Relaxed surfaces of RhGe (Pnma)

Miller indices refer to the conventional cell with roughly a = 5.7 Å, b = 3.2 Å, c = 6.5 Å. A slab's termination, or an adsorbate's site, needn't be the most stable one. Unless it was free, the lattice is the bulk crystal's, which may come from another functional.

A (011) slab (16 Ge and 16 Rh atoms), relaxed in r2SCAN:
32
Lattice="5.6529 0 0 0 7.2279 0 0 0 25.0872" pbc="T T F"
Ge 3.895 0.967 7.42
Ge 4.584 4.581 7.42
Rh 0.028 2.499 7.997
Rh 2.798 6.113 7.997
Rh 2.902 3.026 8.247
Rh 5.577 6.64 8.247
Ge 1.682 0.95 8.982
Ge 1.144 4.564 8.982
Ge 4.567 2.854 10.135
Ge 3.912 6.468 10.135
Rh 0.019 0.773 10.967
Rh 2.807 4.387 10.967
Rh 2.848 1.29 11.178
Rh 5.631 4.904 11.178
Ge 1.099 2.831 11.988
Ge 1.728 6.445 11.988
Ge 4.554 1.321 13.099
Ge 3.925 4.934 13.099
Rh 2.805 2.861 13.909
Rh 0.022 6.475 13.909
Rh 5.634 3.378 14.121
Rh 2.845 6.992 14.121
Ge 1.086 1.298 14.953
Ge 1.74 4.912 14.953
Ge 3.971 3.201 16.106
Ge 4.509 6.815 16.106
Rh 2.751 1.126 16.841
Rh 0.076 4.739 16.841
Rh 5.625 1.652 17.09
Rh 2.855 5.266 17.09
Ge 1.758 3.184 17.667
Ge 1.069 6.798 17.667

A (101) slab (12 Ge and 12 Rh atoms), relaxed in r2SCAN:
24
Lattice="3.3345 0 0 0 8.5486 0 0 0 25.9914" pbc="T T F"
Ge 0.834 7.515 7.271
Ge 0.834 2.701 7.796
Rh 2.501 0.822 7.867
Rh 0.834 5.185 8.061
Rh 2.501 3.232 9.582
Ge 2.501 5.707 9.744
Rh 0.834 7.598 9.681
Ge 2.501 0.817 10.331
Ge 0.834 2.879 11.43
Ge 0.834 6.534 11.986
Rh 2.501 4.688 12.084
Rh 0.834 0.465 12.165
Rh 2.501 7.011 13.826
Rh 0.834 2.788 13.907
Ge 2.501 0.942 14.005
Ge 2.501 4.597 14.561
Ge 0.834 6.659 15.661
Ge 0.834 1.769 16.248
Rh 2.501 8.427 16.311
Rh 0.834 4.244 16.41
Rh 2.501 2.291 17.93
Rh 0.834 6.654 18.125
Ge 2.501 4.775 18.196
Ge 2.501 8.51 18.72

A (010) slab (16 Ge and 16 Rh atoms), relaxed in r2SCAN:
32
Lattice="5.6529 0 0 0 6.4128 0 0 0 26.0107" pbc="T T F"
Ge 1.102 3.504 7.219
Ge 3.929 6.116 7.219
Rh 0.084 1.335 7.335
Rh 2.91 1.871 7.335
Rh 2.785 4.541 8.72
Rh 5.612 5.078 8.72
Ge 1.731 0.414 8.853
Ge 4.558 2.793 8.853
Rh 0.017 1.295 10.489
Rh 2.844 1.911 10.489
Ge 1.098 3.657 10.501
Ge 3.925 5.962 10.501
Ge 1.747 0.426 12.163
Ge 4.573 2.78 12.163
Rh 2.812 4.507 12.175
Rh 5.639 5.112 12.175
Rh 0.014 1.3 13.836
Rh 2.841 1.906 13.836
Ge 1.08 3.633 13.848
Ge 3.906 5.987 13.848
Ge 1.728 0.451 15.51
Ge 4.555 2.756 15.51
Rh 2.809 4.501 15.522
Rh 5.636 5.118 15.522
Ge 1.095 3.62 17.158
Ge 3.922 5.999 17.158
Rh 0.041 1.335 17.291
Rh 2.868 1.872 17.291
Rh 2.743 4.542 18.675
Rh 5.569 5.077 18.675
Ge 1.724 0.297 18.792
Ge 4.551 2.909 18.792

A (111) slab (16 Ge and 16 Rh atoms), relaxed in r2SCAN:
32
Lattice="6.5631 0 0 1.6941 7.0265 0 0 0 24.6065" pbc="T T F"
Rh 1.936 6.172 7.464
Ge 6.269 6.821 8.057
Rh 4.594 5.077 8.273
Ge 2.372 4.04 8.379
Ge 1.881 0.429 8.574
Rh 3.719 2.063 8.63
Ge 5.937 3.087 8.567
Rh 6.154 0.91 9.622
Rh 7.061 4.942 9.677
Ge 4.655 5.534 10.639
Rh 2.856 3.853 10.884
Rh 2.081 0.893 11.03
Ge 4.36 1.921 11.017
Ge 7.115 2.853 11.092
Ge 1.98 6.179 11.297
Rh 6.191 6.729 12.121
Rh 5.241 3.803 12.485
Ge 2.889 4.352 13.31
Ge 2.623 0.651 13.514
Ge 5.378 1.584 13.589
Rh 1.094 2.612 13.576
Rh 2.013 6.678 13.722
Ge 6.777 4.997 13.967
Rh 4.371 5.589 14.929
Rh 3.583 2.595 14.985
Ge 3.801 0.418 16.039
Rh 6.019 1.442 15.977
Ge 1.294 3.075 16.033
Ge 2.497 6.491 16.227
Rh 6.838 5.454 16.334
Ge 5.163 3.711 16.55
Rh 2.933 4.359 17.142
